Relaxed point defects in B4C (Cm)

Each is one defect in a periodic cell, named by the atoms that it adds and removes. Nearby atoms may have rearranged, and its site needn't be the most stable one. Unless it was free, the lattice is the bulk crystal's, which may come from another functional.

One interstitial O atom (B96C24O, charge -2), loosely relaxed in r2SCAN:
121
Lattice="-4.8624 0 8.8414 -8.7529 -5.5945 -0.0006 8.7529 -5.5945 0.0006" pbc="T T T"
B -4.363 -8.38 0
B -8.752 -5.597 0.019
B 0.863 -9.742 0.549
B -3.485 -6.954 0.531
B 0.918 -7.024 0.475
B 5.251 -6.948 0.481
B -3.498 -4.231 0.514
B 0.872 -4.15 0.526
B 5.251 -4.235 0.502
B 0.872 -1.439 0.54
B -1.997 -9.307 1.348
B 2.407 -6.482 1.3
B 2.38 -4.677 1.331
B -1.995 -3.691 1.343
B -1.998 -1.889 1.32
B -0.577 -10.283 1.442
B -4.944 -7.473 1.429
B -1.973 -7.508 1.353
B 3.809 -7.472 1.384
B -6.382 -6.485 1.357
B -0.526 -6.524 1.358
B -6.397 -4.675 1.365
B -0.564 -4.697 1.425
B -4.956 -3.699 1.413
B 3.806 -3.695 1.419
B -0.571 -0.91 1.443
B 1.017 -7.047 2.191
B 5.295 -6.948 2.225
B 0.889 -9.725 2.324
B -3.427 -6.973 2.273
B -3.437 -4.21 2.257
B 0.948 -4.16 2.277
B 5.308 -4.224 2.258
B 0.937 -1.437 2.3
B -2.558 -8.421 2.804
B 0.046 -5.7 2.814
B -6.949 -5.581 2.795
B 1.827 -5.596 2.761
B -2.595 -2.743 2.753
B -4.354 -8.389 2.893
B -8.741 -5.595 2.912
B -4.374 -2.782 2.86
C 0.948 -8.336 3.117
C -3.298 -5.593 3.083
C 5.428 -5.596 3.092
C 1.027 -2.782 3.129
B -4.632 -5.604 3.575
B 4.09 -5.594 3.579
B -0.421 -7.866 3.705
B -0.284 -3.04 3.812
C -1.745 -2.664 4.03
C -1.704 -8.531 4.122
C -0.642 -6.314 4.127
C -5.977 -5.592 4.076
C 2.755 -5.585 4.09
B -6.793 -8.387 4.426
C -5.066 -8.386 4.397
B 1.89 -8.376 4.394
B -2.332 -5.654 4.359
C -9.459 -5.605 4.4
B 6.292 -5.602 4.433
C -5.095 -2.784 4.362
O -0.302 -4.158 4.658
B -1.565 -9.817 4.928
B -1.713 -7.209 4.942
B 2.805 -6.962 4.939
B -5.938 -4.219 4.917
B -1.753 -3.964 4.914
B -1.588 -1.408 4.927
B -5.923 -6.95 4.95
B 2.84 -4.22 4.968
B -0.027 -6.5 5.689
B -4.415 -3.696 5.725
B -4.386 -9.277 5.769
B -4.408 -7.477 5.773
B -8.808 -6.514 5.766
B -8.801 -4.713 5.754
B -2.964 -4.707 5.813
B -7.377 -3.713 5.84
B -4.426 -1.898 5.753
B -2.991 -10.287 5.864
B -7.346 -7.475 5.876
B 1.37 -7.501 5.871
B -3.009 -6.498 5.856
B 0.147 -4.587 5.942
B -3.011 -0.899 5.871
B 1.513 -3.659 6.006
B -5.77 -9.794 6.723
B -1.476 -9.779 6.683
B -5.832 -6.951 6.702
B -1.487 -7.025 6.67
B 2.898 -6.971 6.687
B -5.847 -4.214 6.665
B -1.496 -1.415 6.694
B -1.547 -4.14 6.751
B -0.609 -5.578 7.133
B -4.924 -8.369 7.218
B -9.362 -5.6 7.209
B -4.976 -2.8 7.196
B -11.163 -5.589 7.337
B -2.399 -5.586 7.315
B -6.77 -2.807 7.312
B -6.702 -8.356 7.373
C -1.33 -8.401 7.499
C -5.714 -5.572 7.5
C 3.041 -5.591 7.524
C -1.363 -2.753 7.556
B 1.677 -5.584 7.942
B -2.662 -8.397 7.979
B -7.059 -5.584 7.978
B -2.696 -2.821 8.022
C -3.991 -8.398 8.499
C -8.395 -5.597 8.495
C 0.337 -5.589 8.453
C -4.045 -2.793 8.498
C -7.483 -8.387 8.829
C -11.888 -5.587 8.832
B -4.846 -5.588 8.817
C -3.117 -5.59 8.787
B -9.228 -2.8 8.814
C -7.496 -2.797 8.8

One interstitial O atom (B96C24O), loosely relaxed in r2SCAN:
121
Lattice="-4.8624 0 8.8414 -8.7529 -5.5945 -0.0006 8.7529 -5.5945 0.0006" pbc="T T T"
B 8.612 -5.533 0
B -4.394 -2.833 0.002
B 0.79 -9.7 0.516
B -3.379 -7.033 0.491
B 0.871 -7.007 0.516
B 5.214 -7.001 0.533
B -3.511 -4.272 0.534
B 5.363 -4.338 0.523
B 0.887 -4.112 0.515
B 0.568 -1.41 0.53
O -5.916 -7.344 0.8
B 2.377 -6.502 1.337
B -6.747 -6.34 1.261
B 2.414 -4.708 1.32
B -6.451 -4.645 1.336
B -1.954 -9.297 1.362
B -4.694 -7.736 1.36
B -1.931 -7.511 1.355
B 3.78 -7.512 1.436
B -0.546 -6.489 1.442
B -0.56 -4.673 1.431
B 3.943 -3.853 1.413
B -4.973 -3.731 1.432
B -2.004 -3.71 1.358
B -2.063 -1.907 1.366
B -0.608 -10.241 1.463
B -0.723 -0.841 1.466
B 0.896 -9.732 2.285
B -3.395 -7.007 2.257
B 0.953 -7.001 2.272
B -3.449 -4.251 2.279
B 5.395 -4.293 2.279
B 0.963 -4.156 2.26
B -3.473 -1.413 2.293
B 0.78 -1.376 2.287
B -2.527 -8.424 2.802
B -7 -5.576 2.789
B 1.835 -5.586 2.782
B -2.581 -2.822 2.807
B -4.306 -8.468 2.894
B -8.796 -5.566 2.939
B 0.038 -5.584 2.904
B -4.379 -2.828 2.915
C 1.064 -8.365 3.107
C -3.31 -5.638 3.094
C 5.471 -5.641 3.122
C 1.055 -2.77 3.073
B -0.271 -8.392 3.594
B -4.656 -5.601 3.569
B 4.122 -5.619 3.585
B -0.283 -2.804 3.573
C -6.006 -5.596 4.046
C -1.604 -8.415 4.104
C 2.777 -5.603 4.075
C -1.618 -2.809 4.091
C -5.07 -8.408 4.365
C -9.475 -5.592 4.433
B -2.425 -5.608 4.418
C -0.692 -5.597 4.396
B -6.82 -2.803 4.429
C -5.09 -2.812 4.402
B 1.934 -2.784 4.396
B -2.43 -0.034 4.449
B -5.938 -6.955 4.92
B -1.555 -7.042 4.947
B 2.811 -6.965 4.949
B -5.944 -4.241 4.946
B 2.816 -4.232 4.917
B -1.571 -9.771 4.973
B -1.559 -4.167 4.959
B -1.568 -1.466 4.982
B -4.423 -9.297 5.74
B -4.418 -7.492 5.731
B -7.378 -7.483 5.848
B -8.82 -6.513 5.796
B -2.998 -6.508 5.844
B -0.052 -6.505 5.769
B -8.82 -4.711 5.797
B -0.057 -4.699 5.776
B -4.424 -3.713 5.772
B 1.374 -3.7 5.834
B -4.428 -1.915 5.767
B -3.016 -10.299 5.852
B 1.371 -7.494 5.862
B -3.001 -4.693 5.853
B -7.387 -3.714 5.87
B -3.013 -0.935 5.872
B -1.511 -9.785 6.718
B -5.852 -6.966 6.67
B -1.493 -7.029 6.693
B 2.896 -6.978 6.694
B -5.858 -4.221 6.701
B -1.504 -4.168 6.719
B 2.896 -4.214 6.652
B -1.503 -1.468 6.748
B -4.97 -8.383 7.172
B -9.394 -5.621 7.245
B -0.624 -5.61 7.213
B -4.941 -2.798 7.226
B -6.731 -8.41 7.296
B -11.223 -5.599 7.337
B -2.414 -5.594 7.318
B -6.77 -2.807 7.338
C -1.375 -8.405 7.527
C -5.733 -5.602 7.518
C 2.974 -5.571 7.474
C -1.344 -2.858 7.581
B 1.638 -5.653 7.932
B -2.719 -8.378 7.998
B -7.08 -5.608 7.985
B -2.525 -2.535 8.447
C -4.064 -8.357 8.491
C 0.336 -5.674 8.497
C -8.413 -5.64 8.515
C -4.028 -2.717 8.528
C -7.387 -8.452 8.796
B -4.856 -5.573 8.838
C -3.13 -5.583 8.804
C -12.06 -5.49 8.788
B -0.279 -2.932 8.751
C -7.52 -2.824 8.828

One interstitial O atom (B96C24O, charge -1, atomic moments summing to 0.7 μB), loosely relaxed in r2SCAN:
121
Lattice="-4.8624 0 8.8414 -8.7529 -5.5945 -0.0006 8.7529 -5.5945 0.0006" pbc="T T T"
B -8.747 -5.6 0.021
B -3.487 -6.954 0.522
B 0.904 -7.028 0.488
B 5.245 -6.951 0.475
B -3.509 -4.234 0.504
B 5.253 -4.237 0.502
B 0.862 -4.15 0.535
B 0.872 -1.44 0.545
B 0.863 -9.744 0.552
B -1.996 -9.309 1.344
B -1.979 -7.51 1.345
B 2.398 -6.48 1.303
B 2.372 -4.678 1.344
B -2.007 -3.691 1.332
B -2.005 -1.889 1.307
B -0.576 -10.284 1.443
B -4.945 -7.474 1.422
B 3.798 -7.47 1.377
B -6.383 -6.49 1.358
B -0.543 -6.523 1.366
B -6.397 -4.679 1.364
B -0.579 -4.695 1.424
B -4.965 -3.701 1.407
B 3.802 -3.695 1.417
B -0.573 -0.913 1.441
B 1.011 -7.044 2.203
B 5.286 -6.942 2.212
B -3.448 -4.209 2.246
B 0.892 -9.729 2.324
B -3.427 -6.972 2.266
B 0.929 -4.16 2.299
B 5.309 -4.224 2.254
B 0.933 -1.443 2.305
B -2.616 -2.736 2.721
B -2.56 -8.417 2.793
B 0.036 -5.698 2.823
B -6.948 -5.586 2.796
B 1.825 -5.597 2.771
B -4.351 -8.388 2.887
B -8.739 -5.598 2.909
B -4.383 -2.78 2.851
C 0.96 -8.337 3.12
C -3.296 -5.589 3.082
C 5.434 -5.594 3.081
C 1.019 -2.787 3.15
B -4.635 -5.597 3.571
B 4.097 -5.601 3.569
B -0.393 -7.884 3.694
B -0.293 -3.015 3.839
C -1.773 -2.662 3.985
C -1.689 -8.514 4.106
C -5.977 -5.595 4.076
C 2.765 -5.59 4.088
C -0.66 -6.226 4.171
B -2.325 -5.652 4.35
B -6.779 -8.397 4.428
C -5.056 -8.386 4.39
B 1.9 -8.376 4.396
C -9.455 -5.607 4.39
B 6.298 -5.601 4.419
C -5.094 -2.784 4.36
O -0.371 -4.011 4.845
B -1.552 -9.812 4.918
B -1.697 -7.198 4.935
B -5.917 -6.953 4.948
B 2.81 -6.96 4.939
B -5.939 -4.223 4.917
B -1.821 -3.924 4.885
B -1.593 -1.41 4.911
B 2.876 -4.226 4.963
B -0.03 -6.504 5.687
B -8.795 -4.721 5.747
B -4.425 -3.695 5.726
B -4.426 -1.896 5.75
B -4.36 -9.271 5.767
B -4.402 -7.475 5.767
B -8.802 -6.528 5.755
B -3.008 -6.492 5.848
B -2.976 -4.694 5.827
B -7.376 -3.715 5.839
B -2.979 -10.286 5.854
B -7.336 -7.49 5.874
B 1.378 -7.498 5.868
B 0.234 -4.648 5.941
B -3.013 -0.899 5.86
B 1.569 -3.69 5.998
B -5.73 -9.8 6.725
B -5.828 -6.956 6.701
B -1.476 -7.025 6.676
B 2.901 -6.969 6.69
B -10.222 -4.19 6.673
B -5.848 -4.216 6.668
B -1.501 -1.423 6.679
B -1.591 -4.165 6.807
B -4.907 -8.368 7.217
B -9.36 -5.611 7.201
B -0.615 -5.569 7.158
B -4.974 -2.799 7.197
B -11.16 -5.593 7.333
B -2.418 -5.623 7.326
B -6.773 -2.806 7.311
B -6.691 -8.367 7.369
C -1.336 -8.404 7.486
C -5.717 -5.577 7.501
C 3.052 -5.593 7.526
C -1.351 -2.78 7.528
B -2.661 -8.41 7.994
B -7.063 -5.586 7.974
B 1.692 -5.586 7.962
B -2.694 -2.795 8.016
C -3.989 -8.396 8.51
C -8.4 -5.6 8.488
C 0.342 -5.594 8.455
C -4.039 -2.794 8.502
B -9.222 -8.385 8.835
C -7.479 -8.393 8.822
B -0.483 -8.396 8.808
C -11.886 -5.588 8.832
B -4.856 -5.587 8.822
C -3.132 -5.597 8.8
C -7.503 -2.799 8.792
